Relaxed structures from a DFT study of interstitial H near the interface of amorphous Al2O3 on amorphous SiO2

They can include metastable forms and reference structures, such as a clean host or a free molecule. Learned potentials proposed many of the starting structures, and made any amorphous part.

A periodic cell (Al52HO148Si35, charge -1), relaxed in r2SCAN:
236
Lattice="11 0 0 0 11 0 0 0 24.3453" pbc="T T T"
Al 2.38 8.855 0.012
Al 2.507 2.833 0.131
Al 5.355 0.939 0.185
Si 7.146 7.356 0.157
O 0.978 1.989 0.337
O 3.094 6.063 0.278
O 4.216 8.763 0.345
Si 8.923 5.157 0.373
O 4.098 2.113 0.529
Al 6.019 4.757 0.531
O 2.351 10.513 0.47
Al 0.826 0.263 0.757
Al 10.486 2.848 0.859
O 7.678 4.349 1.107
O 6.077 6.508 1.099
O 8.107 8.23 1.139
O 9.383 1.619 1.201
Al 9.875 7.777 1.162
O 1.943 8.055 1.547
O 9.557 6.053 1.605
O 5.282 0.171 1.806
O 2.628 3.612 1.759
Al 2.447 6.383 1.848
H 8.915 10.294 1.924
O 5.441 4.112 2.045
Al 4.491 9.6 1.961
Al 4.185 2.935 2.16
O 10.928 3.616 2.389
O 10.625 8.435 2.545
O 0.667 10.853 2.52
Al 8.501 1.06 2.567
O 5.838 8.585 2.673
Al 7.694 9.337 2.673
Al 5.494 6.81 2.817
Al 1.338 9.185 2.801
Al 7.172 4.094 2.938
O 1.266 5.605 2.915
Al 10.341 5.206 2.963
O 7.096 2.301 3.08
O 3.739 6.547 3.145
O 3.182 9.78 3.149
Al 1.528 3.717 3.155
O 7.338 10.925 3.341
Al 5.889 0.961 3.412
O 4.388 2.048 3.669
O 8.767 4.444 3.666
Al 0.318 0.867 3.914
O 9.619 1.363 3.944
O 1.615 2.037 3.9
O 6.378 5.675 3.87
O 8.411 8.387 3.991
O 10.214 6.28 4.335
Al 10.229 8.01 4.273
O 2.741 4.114 4.424
O 1.006 8.609 4.477
Al 3.006 5.813 4.694
Al 3.734 10.321 4.725
O 5.365 10.884 4.79
Al 3.091 2.381 4.983
Al 9.119 5.207 5.314
Al 9.377 2.383 5.363
O 10.839 3.327 5.426
O 0.193 10.897 5.465
O 2.868 0.572 5.606
Al 6.189 5.96 5.693
Al 7.865 8.23 5.687
O 3.499 8.834 5.66
O 4.367 5.74 5.782
O 8.336 3.661 6.023
O 7.978 6.415 5.973
O 6.061 7.765 6.03
Al 1.816 8.351 5.971
O 1.948 6.608 6.079
O 9.834 8.353 6.149
O 7.939 10.021 6.095
Al 6.465 0.02 6.208
Al 9.642 10.447 6.416
Al 1.506 0.164 6.614
O 6.526 1.662 6.615
O 9.437 1.255 6.722
O 3.476 2.987 6.685
O 10.256 5.492 6.728
Al 4.718 8.531 6.871
Al 10.926 3.935 7.029
O 6.062 4.61 6.977
Al 7.078 3.179 7.121
Al 4.3 4.577 7.224
O 5.618 9.968 7.285
O 1.626 9.523 7.37
Al 9.783 6.951 7.567
O 1.208 1.477 7.724
O 1.492 4.252 7.696
Al 1.799 5.965 7.771
Al 2.469 2.831 8.243
O 10.071 10.502 8.17
Al 10.441 1.331 8.32
O 3.494 5.892 8.306
O 10.075 3.121 8.38
O 0.438 6.978 8.434
O 8.749 8.128 8.525
O 3.967 8.753 8.518
O 8.668 5.701 8.739
O 7.313 3.305 8.939
O 4.208 3.647 8.971
Al 2.398 9.384 9.007
Al 5.677 9.602 9.01
Al 8.904 9.721 9.222
Al 8.93 4.061 9.338
Al 7.725 7.008 9.405
O 7.288 10.385 9.354
O 6.191 7.911 9.623
O 5.015 0.12 9.715
Al 5.79 3.652 9.82
O 1.899 2.734 9.943
O 2.387 10.858 9.97
Al 3.678 5.337 10.101
O 10.787 1.048 10.174
O 1.727 5.455 10.194
Al 0.651 6.877 10.209
O 1.862 8.211 10.302
O 5.587 5.289 10.395
Al 6.629 0.65 10.514
Al 1.537 1.242 10.802
O 9.498 9.874 10.833
O 8.252 1.234 10.934
O 9.734 4.16 10.889
O 5.881 2.413 11.103
O 7.759 6.746 11.14
O 3.974 6.867 11.109
Al 3.982 10.828 11.104
Si 9.614 0.422 11.204
Al 5.832 6.96 11.219
O 10.303 7.247 11.179
Al 1.492 3.96 11.281
Si 2.9 7.976 11.611
O 3.296 4.143 11.688
O 3.657 9.319 11.875
O 5.771 10.917 11.942
O 3.053 0.982 12.067
Si 9.036 7.074 12.143
O 0.908 2.361 12.195
O 7.556 3.99 12.251
Si 9.141 4.291 12.39
Si 6.402 2.962 12.599
O 0.878 4.937 12.626
O 10.148 0.62 12.72
O 1.976 7.371 12.771
O 5.993 7.755 12.791
O 9.238 5.753 13.051
O 8.563 8.25 13.145
Si 10.753 2.006 13.317
O 5.279 3.859 13.344
Si 3.675 4.021 13.281
O 9.697 3.194 13.408
Si 6.06 0.242 13.499
O 6.826 1.687 13.508
Si 1.623 5.98 13.569
Si 3.206 1.103 13.7
Si 7.064 8.407 13.798
O 3.077 2.686 14.011
O 3.056 5.311 14.048
O 6.866 10.012 14.119
O 4.621 0.497 14.19
O 2.095 0.2 14.437
O 0.679 6.42 14.781
O 0.13 1.743 14.859
O 7.021 7.725 15.265
Si 1.037 0.63 15.591
O 0.21 10.379 16.146
Si 10.998 6.516 16.222
O 9.819 5.425 16.451
O 10.354 7.985 16.456
O 1.834 1.294 16.804
Si 6.87 7.833 16.866
O 1.159 6.264 17.306
O 5.415 7.257 17.281
Si 10.69 9.338 17.271
O 7.093 9.411 17.317
O 8.188 1.176 17.611
O 7.824 6.727 17.562
O 1.724 3.715 17.676
Si 8.862 5.514 17.767
O 3.214 8.283 17.926
O 8.212 4.01 17.954
Si 1.875 2.185 18.131
O 9.445 9.953 18.075
Si 7.97 10.582 18.093
Si 1.87 5.206 18.279
O 3.429 5.655 18.31
Si 4.229 7.08 18.332
O 0.737 8.998 18.434
Si 8.028 2.516 18.595
O 3.306 1.963 18.854
O 9.77 6.056 19
Si 2.223 8.955 19.005
O 0.755 1.655 19.199
O 6.526 2.282 19.192
O 2.676 10.458 19.277
O 7.289 10.773 19.561
O 1.106 5.169 19.715
Si 3.344 0.754 19.939
O 9.058 2.432 19.866
O 4.721 7.25 19.881
Si 6.348 0.972 20.157
O 4.853 0.409 20.254
Si 10.679 5.708 20.303
O 2.327 8.048 20.341
Si 0.804 1.397 20.825
O 9.688 4.706 21.093
Si 3.655 7.489 21.102
O 2.385 1.183 21.193
Si 9.606 3.125 21.248
O 10.921 0.171 21.36
O 0.052 6.811 21.381
O 0.143 2.683 21.526
O 6.666 1.422 21.637
O 3.405 6.159 21.957
O 4.256 8.662 22.042
O 9.98 8.958 22.09
O 8.666 2.74 22.493
Si 0.077 7.864 22.597
Si 10.064 10.486 22.579
O 8.589 0.125 22.735
Si 7.713 1.477 22.854
O 1.578 8.37 22.92
O 2.61 3.927 23.175
Si 3.537 5.235 23.293
Si 5.082 9.146 23.315
O 5.262 10.706 23.339
O 6.452 8.284 23.416
O 5.101 4.791 23.459
O 8.025 6.18 23.789
O 10.526 7.324 24.007
O 10.747 10.481 24.023
O 6.864 1.722 24.194
O 10.046 4.198 24.182

A periodic cell (Al52HO148Si35, net moment 1 μB), relaxed in r2SCAN:
236
Lattice="11 0 0 0 11 0 0 0 24.3453" pbc="T T T"
Al 2.394 8.399 0.043
Al 5.365 0.992 0.133
Al 2.501 2.901 0.144
O 2.876 6.335 0.194
Si 7.124 7.381 0.249
H 7.607 10.505 0.335
O 1.052 1.939 0.381
Si 8.901 5.122 0.409
O 4.203 8.687 0.366
O 4.071 2.141 0.512
Al 5.999 4.783 0.58
O 2.401 10.281 0.602
Al 0.901 0.199 0.764
Al 10.516 2.782 0.855
O 7.653 4.328 1.148
O 9.424 1.523 1.19
O 6.059 6.513 1.175
Al 9.852 7.736 1.231
O 8.088 8.259 1.263
O 9.563 6.009 1.635
Al 3.854 9.991 1.623
O 5.15 0.186 1.745
O 1.861 7.982 1.691
O 2.64 3.697 1.77
Al 2.382 6.3 1.931
O 5.438 4.084 2.077
Al 4.168 2.93 2.184
O 10.919 3.522 2.406
O 0.625 10.842 2.509
Al 8.508 1.251 2.59
O 10.514 8.511 2.602
Al 7.407 9.074 2.835
O 7.499 10.82 2.829
Al 5.429 6.758 2.911
O 5.791 8.451 2.942
Al 1.259 9.168 2.88
Al 7.132 4.095 3.002
Al 10.32 5.127 2.995
O 1.187 5.522 2.951
O 7.086 2.257 3.113
Al 1.518 3.67 3.199
O 3.684 6.42 3.181
O 3.072 9.85 3.187
Al 5.925 0.851 3.278
O 4.417 1.979 3.641
O 8.759 4.369 3.692
Al 0.328 0.855 3.924
O 1.662 1.978 3.892
O 6.366 5.6 3.926
O 9.61 1.344 3.977
O 8.38 8.365 4.092
O 10.165 6.251 4.328
Al 10.192 7.979 4.335
O 2.759 4.055 4.442
O 0.978 8.53 4.518
Al 3.861 10.261 4.698
O 5.542 10.814 4.689
Al 3.025 5.743 4.781
Al 3.157 2.323 4.995
Al 9.129 5.176 5.35
Al 9.418 2.36 5.417
O 10.884 3.305 5.414
O 0.249 10.879 5.457
O 2.992 0.516 5.606
O 3.555 8.78 5.631
O 4.406 5.693 5.817
Al 6.22 5.927 5.758
Al 7.884 8.202 5.806
O 8.001 6.375 6.012
Al 1.865 8.309 5.98
O 8.379 3.633 6.064
O 1.99 6.569 6.131
O 7.975 10.026 6.114
Al 6.502 0.016 6.23
O 6.101 7.716 6.164
O 9.84 8.333 6.184
Al 9.696 10.412 6.445
Al 1.593 0.136 6.592
O 6.556 1.657 6.607
O 9.498 1.22 6.745
O 3.535 2.943 6.69
O 10.298 5.467 6.731
Al 4.725 8.502 6.909
Al 10.994 3.919 7.026
O 6.103 4.583 7.023
Al 7.114 3.155 7.157
Al 4.34 4.538 7.266
O 5.596 9.981 7.263
O 1.681 9.5 7.357
Al 9.816 6.903 7.614
O 1.271 1.444 7.706
O 1.562 4.223 7.684
Al 1.848 5.936 7.859
O 10.125 10.466 8.189
Al 10.51 1.302 8.337
Al 2.525 2.792 8.252
O 3.559 5.876 8.332
O 10.138 3.101 8.375
O 0.463 6.965 8.454
O 8.753 8.112 8.513
O 3.99 8.747 8.539
O 8.714 5.687 8.753
O 7.366 3.285 8.96
O 4.254 3.611 8.977
Al 2.421 9.384 9.02
Al 5.702 9.61 9.005
Al 8.928 9.704 9.228
Al 8.988 4.039 9.342
O 7.317 10.394 9.322
Al 7.737 6.989 9.406
O 6.216 7.918 9.622
O 5.048 0.124 9.715
Al 5.835 3.648 9.832
O 1.926 2.72 9.94
O 2.421 10.859 9.973
Al 3.723 5.332 10.126
O 1.758 5.452 10.149
O 10.829 1.028 10.181
Al 0.679 6.878 10.233
O 1.892 8.209 10.308
O 5.622 5.291 10.391
Al 6.664 0.652 10.511
Al 1.574 1.236 10.823
O 9.51 9.865 10.84
O 8.289 1.231 10.925
O 9.793 4.152 10.888
O 5.909 2.41 11.108
O 7.779 6.744 11.14
O 4.003 6.864 11.124
Al 4.022 10.833 11.113
Si 9.644 0.413 11.207
Al 5.859 6.972 11.224
O 10.319 7.253 11.174
Al 1.51 3.957 11.264
Si 2.933 7.982 11.619
O 3.317 4.154 11.678
O 3.694 9.322 11.873
O 5.809 10.924 11.942
O 3.078 0.977 12.077
Si 9.057 7.077 12.143
O 0.937 2.368 12.197
O 7.594 3.988 12.218
Si 9.177 4.292 12.383
Si 6.435 2.974 12.597
O 0.899 4.964 12.585
O 10.181 0.619 12.719
O 1.994 7.385 12.769
O 6.02 7.78 12.783
O 9.262 5.754 13.045
O 8.593 8.257 13.139
Si 10.778 2.009 13.315
O 5.311 3.886 13.325
Si 3.703 4.036 13.274
O 9.723 3.197 13.406
Si 6.099 0.255 13.501
O 6.858 1.704 13.511
Si 1.634 5.99 13.556
Si 3.244 1.113 13.711
Si 7.095 8.424 13.789
O 3.118 2.699 14.005
O 3.064 5.318 14.037
O 6.91 10.028 14.118
O 4.66 0.506 14.19
O 2.139 0.224 14.47
O 0.665 6.422 14.753
O 0.153 1.753 14.857
O 7.05 7.728 15.248
Si 1.06 0.651 15.603
O 0.247 10.386 16.142
Si 10.976 6.543 16.189
O 9.8 5.45 16.431
O 10.329 8.012 16.423
O 1.812 1.337 16.833
Si 6.876 7.86 16.841
O 5.404 7.324 17.241
O 1.143 6.319 17.273
O 7.104 9.439 17.279
Si 10.688 9.352 17.251
O 8.164 1.206 17.593
O 7.802 6.747 17.563
O 1.725 3.783 17.664
Si 8.845 5.537 17.748
O 8.192 4.034 17.949
O 3.226 8.38 17.94
O 9.453 9.996 18.048
Si 1.87 2.259 18.134
Si 7.971 10.606 18.059
Si 1.873 5.279 18.245
O 3.428 5.732 18.261
Si 4.228 7.152 18.299
O 0.718 8.986 18.426
Si 8.013 2.538 18.581
O 3.306 2.024 18.849
O 9.763 6.078 18.977
Si 2.199 9.018 19.006
O 0.75 1.784 19.231
O 6.526 2.296 19.219
O 2.578 10.542 19.294
O 7.286 10.773 19.531
O 1.139 5.275 19.701
O 9.058 2.451 19.842
Si 3.326 0.811 19.926
O 4.725 7.282 19.855
Si 6.332 0.952 20.129
O 4.829 0.399 20.198
Si 10.691 5.769 20.268
O 2.334 8.118 20.349
Si 0.809 1.421 20.828
O 9.771 4.721 21.07
Si 3.661 7.521 21.064
O 2.402 1.282 21.2
Si 9.569 3.159 21.224
O 0.035 0.086 21.282
O 10.981 6.884 21.365
O 6.62 1.32 21.645
O 0.032 2.582 21.636
O 3.368 6.189 21.918
O 4.29 8.625 22.064
O 9.896 9.006 22.147
O 8.487 2.933 22.401
Si 10.134 10.546 22.536
Si 10.998 7.898 22.61
O 8.742 0.346 22.689
Si 7.703 1.574 22.795
O 1.511 8.373 22.927
O 2.483 4.059 23.249
Si 3.425 5.355 23.3
Si 5.062 9.134 23.355
O 5.139 10.707 23.374
O 6.467 8.328 23.501
O 4.954 4.892 23.6
O 8.001 6.198 23.878
O 10.478 7.359 24.044
O 10.842 10.529 23.97
O 6.856 1.794 24.154
O 10.007 4.138 24.217

A periodic cell (Al52HO148Si35, net moment 1 μB), relaxed in r2SCAN:
236
Lattice="11 0 0 0 11 0 0 0 24.3453" pbc="T T T"
Al 2.438 8.409 0.029
Al 5.314 0.944 0.131
Al 2.532 2.918 0.116
O 2.85 6.299 0.156
Si 7.15 7.358 0.176
O 4.273 8.55 0.276
H 9.178 0.964 0.395
O 1.098 1.915 0.381
Si 8.888 5.081 0.38
O 4.065 2.133 0.518
Al 5.989 4.76 0.55
O 2.627 10.213 0.655
Al 1.186 0.168 0.829
Al 10.607 2.797 0.834
O 7.642 4.286 1.119
O 6.092 6.499 1.125
O 9.398 1.518 1.197
Al 9.869 7.705 1.216
O 8.099 8.263 1.193
O 9.551 5.968 1.602
O 5.192 0.153 1.739
O 2.623 3.716 1.744
O 1.864 7.954 1.66
Al 4.129 9.711 1.745
Al 2.354 6.257 1.889
O 5.426 4.092 2.067
Al 4.149 2.942 2.189
O 10.886 3.478 2.401
O 0.721 10.83 2.523
O 10.515 8.511 2.581
Al 8.483 1.251 2.696
O 5.66 8.551 2.683
Al 7.374 9.075 2.748
Al 5.396 6.78 2.835
O 7.52 10.813 2.765
O 1.138 5.497 2.908
Al 1.308 9.127 2.885
Al 7.104 4.12 3
Al 10.291 5.115 2.989
O 7.079 2.261 3.116
O 3.663 6.423 3.14
Al 1.505 3.672 3.2
O 3.121 9.76 3.211
Al 5.889 0.864 3.271
O 4.415 1.984 3.636
O 8.739 4.357 3.682
Al 0.385 0.824 3.944
O 1.674 1.992 3.883
O 6.356 5.668 3.876
O 9.67 1.363 3.956
O 8.298 8.346 4.03
O 10.123 6.262 4.295
Al 10.167 7.991 4.307
O 2.77 4.07 4.408
O 0.963 8.512 4.515
Al 3.848 10.258 4.724
O 5.543 10.794 4.667
Al 3.026 5.76 4.77
Al 3.161 2.341 5
Al 9.109 5.191 5.346
Al 9.441 2.375 5.418
O 10.897 3.33 5.398
O 0.265 10.874 5.469
O 2.988 0.533 5.606
Al 6.202 5.949 5.731
O 3.537 8.788 5.665
O 4.402 5.696 5.803
Al 7.857 8.216 5.769
O 7.976 6.388 5.994
Al 1.846 8.309 5.99
O 8.389 3.638 6.064
O 1.979 6.563 6.114
O 6.074 7.744 6.099
O 9.805 8.348 6.143
O 7.97 10.041 6.078
Al 6.497 0.022 6.22
Al 9.691 10.41 6.441
Al 1.602 0.142 6.616
O 6.543 1.666 6.588
O 9.505 1.224 6.727
O 3.522 2.965 6.684
O 10.292 5.487 6.704
Al 4.719 8.499 6.927
Al 10.989 3.941 7.019
O 6.102 4.596 7.003
Al 7.105 3.163 7.144
Al 4.341 4.548 7.26
O 5.601 9.982 7.261
O 1.663 9.504 7.372
Al 9.812 6.909 7.61
O 1.266 1.458 7.714
O 1.551 4.237 7.69
Al 1.85 5.949 7.842
O 10.109 10.48 8.189
Al 10.504 1.313 8.336
Al 2.518 2.806 8.259
O 3.557 5.883 8.325
O 10.128 3.113 8.362
O 0.459 6.966 8.443
O 8.768 8.123 8.515
O 3.988 8.774 8.559
O 8.716 5.692 8.729
O 7.354 3.291 8.952
O 4.241 3.615 8.974
Al 2.411 9.396 9.029
Al 5.696 9.625 9.007
Al 8.928 9.712 9.241
Al 8.976 4.046 9.332
O 7.313 10.395 9.34
Al 7.733 6.994 9.378
O 6.211 7.914 9.587
O 5.043 0.143 9.717
Al 5.823 3.645 9.83
O 1.918 2.736 9.948
O 2.41 10.874 9.981
Al 3.708 5.335 10.122
O 10.816 1.049 10.185
O 1.753 5.46 10.16
Al 0.673 6.884 10.221
O 1.876 8.219 10.313
O 5.604 5.286 10.388
Al 6.655 0.66 10.521
Al 1.563 1.251 10.825
O 9.518 9.881 10.85
O 9.762 4.156 10.888
O 8.277 1.237 10.95
O 5.899 2.418 11.117
O 7.771 6.737 11.112
O 3.988 6.873 11.104
Al 4.008 10.843 11.11
Si 9.64 0.429 11.22
Al 5.843 6.971 11.178
O 10.312 7.256 11.16
Al 1.504 3.973 11.275
Si 2.925 7.99 11.617
O 3.307 4.161 11.694
O 3.677 9.334 11.874
O 5.79 10.931 11.946
O 3.064 0.982 12.089
Si 9.044 7.079 12.116
O 0.931 2.39 12.2
O 7.571 3.996 12.247
Si 9.154 4.302 12.384
Si 6.417 2.973 12.611
O 0.887 4.979 12.6
O 10.183 0.64 12.733
O 5.993 7.806 12.714
O 2.003 7.392 12.782
O 9.248 5.768 13.036
O 8.572 8.268 13.1
Si 10.776 2.036 13.32
O 5.293 3.878 13.348
Si 3.687 4.035 13.29
O 9.711 3.215 13.412
Si 6.079 0.248 13.505
O 6.839 1.698 13.524
Si 1.627 6.004 13.568
Si 3.229 1.11 13.72
Si 7.068 8.415 13.732
O 3.102 2.696 14.023
O 3.047 5.315 14.06
O 6.882 10.008 14.113
O 4.642 0.498 14.203
O 2.122 0.228 14.492
O 0.668 6.457 14.772
O 0.168 1.807 14.865
O 6.999 7.629 15.147
Si 1.043 0.682 15.612
O 0.165 10.455 16.145
Si 10.966 6.567 16.201
O 9.774 5.482 16.408
O 10.358 8.044 16.487
Si 6.83 7.82 16.73
O 1.813 1.327 16.861
O 7.116 9.412 17.045
O 5.35 7.327 17.17
O 1.104 6.304 17.305
Si 10.663 9.419 17.278
O 7.747 6.739 17.512
O 8.111 1.211 17.561
Si 8.795 5.536 17.706
O 1.659 3.757 17.76
O 8.123 4.035 17.883
O 3.168 8.367 17.899
Si 7.878 10.578 17.912
O 9.374 10.001 18.053
Si 1.851 2.224 18.18
Si 4.187 7.145 18.244
Si 1.83 5.274 18.285
O 3.389 5.718 18.253
O 0.736 9.193 18.459
Si 8.018 2.545 18.55
O 3.283 2.026 18.915
O 9.69 6.052 18.965
Si 2.226 9.055 19.012
O 6.956 10.646 19.245
O 0.744 1.671 19.258
O 6.613 2.283 19.354
O 2.801 10.502 19.394
O 9.157 2.539 19.727
O 1.088 5.325 19.739
O 4.71 7.283 19.79
Si 3.338 0.863 20.045
Si 6.366 0.867 20.123
Si 10.627 5.826 20.267
O 2.313 8.095 20.319
O 4.833 0.689 20.534
Si 0.764 1.429 20.873
Si 3.663 7.517 21.016
O 9.741 4.784 21.123
Si 9.544 3.212 21.161
O 2.341 1.287 21.276
O 10.871 7.019 21.299
O 10.972 0.129 21.405
O 7.129 0.759 21.518
O 10.994 2.634 21.617
O 3.379 6.192 21.884
O 4.313 8.64 21.977
O 8.38 2.909 22.246
O 9.854 9.077 22.343
Si 10.982 7.914 22.632
Si 10.227 10.58 22.74
Si 7.742 1.519 22.765
O 1.504 8.385 22.926
O 8.962 0.522 23.221
O 2.484 4.042 23.192
Si 3.422 5.347 23.262
Si 5.1 9.086 23.287
O 6.521 8.294 23.4
O 5.202 10.656 23.361
O 4.947 4.874 23.567
O 8.022 6.157 23.826
O 6.767 1.787 24.011
O 10.505 7.277 24.036
O 0.036 10.503 24.114
O 9.964 4.055 24.175

A periodic cell (Al52HO148Si35, charge -1), relaxed in r2SCAN:
236
Lattice="11 0 0 0 11 0 0 0 24.3453" pbc="T T T"
Al 5.449 1.036 0.038
Al 2.454 2.792 0.048
Al 2.132 8.867 0.025
O 0.926 1.947 0.226
O 3.023 6.076 0.292
Si 7.042 7.45 0.26
O 3.962 8.86 0.302
O 4.111 2.144 0.399
Si 8.848 5.225 0.363
Al 5.963 4.814 0.55
Al 10.357 2.767 0.652
O 2.189 10.548 0.68
Al 0.472 0.346 0.946
O 7.627 4.372 1.104
O 5.997 6.542 1.173
Al 9.826 7.797 1.17
O 8.05 8.335 1.23
O 9.837 1.248 1.5
O 9.46 6.095 1.626
O 1.788 8.053 1.572
Al 3.718 10.208 1.553
O 5.138 0.234 1.693
O 2.577 3.497 1.712
Al 2.357 6.384 1.85
O 5.407 4.069 2.035
Al 4.156 2.878 2.086
O 10.813 3.55 2.276
Al 8.543 1.192 2.639
O 10.496 8.482 2.588
O 0.579 10.793 2.67
O 1.152 5.524 2.799
Al 7.403 9.062 2.835
O 7.479 10.803 2.797
Al 10.277 5.152 2.904
Al 5.373 6.765 2.905
Al 1.24 9.161 2.877
Al 7.106 4.096 2.954
O 5.813 8.424 3.007
O 7.11 2.25 3.053
Al 1.447 3.657 3.062
O 3.069 9.857 3.147
Al 5.921 0.859 3.223
O 3.616 6.489 3.178
O 4.382 1.98 3.596
O 8.717 4.402 3.667
O 1.569 2.002 3.884
O 6.305 5.581 3.904
Al 0.25 0.869 4.001
O 9.509 1.289 4.118
O 8.392 8.363 4.09
O 10.196 6.217 4.311
Al 10.187 7.949 4.313
O 2.666 4.076 4.37
O 0.964 8.521 4.513
Al 2.989 5.742 4.732
Al 3.848 10.288 4.653
O 5.534 10.84 4.666
Al 3.085 2.355 4.929
Al 9.117 5.16 5.313
Al 9.358 2.309 5.534
O 10.844 3.199 5.502
O 0.209 10.878 5.534
O 2.955 0.531 5.57
O 3.552 8.812 5.612
Al 6.187 5.917 5.727
O 4.366 5.674 5.785
Al 7.869 8.182 5.787
O 7.974 6.356 5.968
Al 1.869 8.323 5.962
O 8.347 3.638 6.076
O 1.976 6.582 6.112
O 7.962 10.004 6.121
Al 6.497 0.018 6.202
O 6.083 7.702 6.179
O 9.822 8.295 6.198
Al 9.678 10.382 6.495
Al 1.591 0.142 6.602
O 6.55 1.657 6.597
O 3.479 2.963 6.653
O 10.273 5.452 6.721
O 9.424 1.179 6.863
Al 4.718 8.529 6.888
O 6.065 4.591 7.02
Al 10.96 3.908 7.058
Al 7.072 3.165 7.156
Al 4.302 4.538 7.236
O 5.596 9.996 7.259
O 1.693 9.497 7.356
Al 9.804 6.898 7.6
O 1.264 1.428 7.74
O 1.529 4.23 7.705
Al 1.826 5.943 7.815
Al 2.501 2.796 8.245
O 10.148 10.417 8.236
O 3.528 5.873 8.323
Al 10.501 1.278 8.377
O 10.125 3.087 8.415
O 0.448 6.949 8.452
O 8.754 8.095 8.542
O 3.996 8.751 8.532
O 8.684 5.669 8.748
O 7.332 3.276 8.962
O 4.228 3.602 8.96
Al 2.425 9.384 9.013
Al 5.707 9.608 8.999
Al 8.932 9.681 9.266
O 7.322 10.383 9.34
Al 8.957 4.026 9.351
Al 7.722 6.974 9.41
O 6.211 7.917 9.639
O 5.051 0.122 9.715
Al 5.801 3.642 9.827
O 1.914 2.721 9.947
O 2.422 10.855 9.977
Al 3.699 5.34 10.118
O 10.823 1.012 10.215
O 1.751 5.453 10.182
Al 0.671 6.873 10.227
O 1.886 8.207 10.297
O 5.601 5.286 10.389
Al 6.662 0.648 10.517
Al 1.574 1.235 10.828
O 8.282 1.23 10.95
O 9.761 4.149 10.899
O 9.492 9.861 10.887
O 5.893 2.414 11.116
O 7.77 6.735 11.148
O 3.997 6.866 11.124
Al 4.019 10.83 11.109
Si 9.634 0.409 11.245
Al 5.852 6.969 11.237
O 10.313 7.246 11.179
Al 1.504 3.955 11.275
Si 2.922 7.981 11.612
O 3.309 4.151 11.688
O 3.685 9.32 11.874
O 5.798 10.924 11.945
O 3.08 0.982 12.072
Si 9.05 7.071 12.149
O 0.933 2.365 12.207
O 7.575 3.991 12.245
Si 9.16 4.288 12.397
Si 6.413 2.978 12.606
O 0.881 4.949 12.602
O 10.172 0.625 12.756
O 1.983 7.378 12.756
O 6.019 7.76 12.811
O 9.252 5.751 13.054
O 8.587 8.249 13.15
Si 10.782 2.018 13.338
O 5.293 3.892 13.338
Si 3.685 4.038 13.285
O 9.714 3.196 13.419
Si 6.086 0.253 13.505
O 6.835 1.706 13.519
Si 1.61 5.995 13.558
Si 3.233 1.109 13.708
Si 7.094 8.421 13.813
O 3.11 2.694 14.012
O 3.038 5.317 14.048
O 6.904 10.031 14.114
O 4.644 0.495 14.193
O 2.118 0.216 14.444
O 0.629 6.465 14.729
O 0.183 1.787 14.877
O 7.07 7.77 15.292
Si 1.062 0.643 15.603
O 0.202 10.394 16.098
Si 10.976 6.539 16.19
O 9.769 5.472 16.397
O 10.377 8.013 16.496
O 1.853 1.251 16.847
Si 6.88 7.886 16.891
O 1.176 6.22 17.206
O 5.41 7.33 17.253
Si 10.698 9.395 17.27
O 7.082 9.454 17.371
O 8.061 1.22 17.594
O 7.812 6.771 17.6
O 1.777 3.685 17.675
Si 8.851 5.548 17.746
O 3.206 8.336 17.935
O 8.173 4.059 17.954
O 9.45 10.04 18.04
Si 7.957 10.636 18.132
Si 1.947 2.163 18.162
Si 1.926 5.205 18.192
O 3.474 5.676 18.177
Si 4.223 7.119 18.295
O 0.771 9.133 18.433
Si 8.039 2.55 18.602
O 3.404 1.951 18.831
O 9.842 6.103 18.915
Si 2.243 9.023 19.036
O 0.866 1.65 19.273
O 6.663 2.345 19.447
O 2.767 10.481 19.413
O 1.213 5.253 19.648
O 7.383 10.816 19.642
O 9.259 2.43 19.672
O 4.689 7.219 19.856
Si 3.46 0.812 19.994
Si 10.765 5.747 20.202
O 4.959 0.472 20.326
O 2.304 8.052 20.329
Si 6.48 0.99 20.367
Si 0.921 1.383 20.898
O 9.841 4.69 20.948
Si 9.615 3.135 21.106
Si 3.632 7.482 21.078
O 2.526 1.341 21.236
O 0.053 6.815 21.34
O 0.297 0.015 21.467
O 0.046 2.537 21.602
O 6.736 1.251 21.904
O 3.359 6.177 21.962
O 4.264 8.651 21.995
O 8.395 3.002 22.12
O 9.951 8.952 22.055
O 8.853 0.275 22.528
Si 0.009 7.835 22.566
Si 10.214 10.456 22.563
O 1.506 8.366 22.885
Si 8.01 1.625 22.964
O 2.542 3.959 23.155
Si 3.474 5.258 23.3
Si 4.923 9.2 23.33
O 5.014 10.768 23.331
O 5.04 4.828 23.486
O 6.325 8.421 23.583
H 9.277 2.042 23.864
O 7.92 6.295 23.855
O 10.455 7.324 23.999
O 9.965 4.284 24.149
O 10.768 10.298 24.087
O 7.048 1.663 24.32
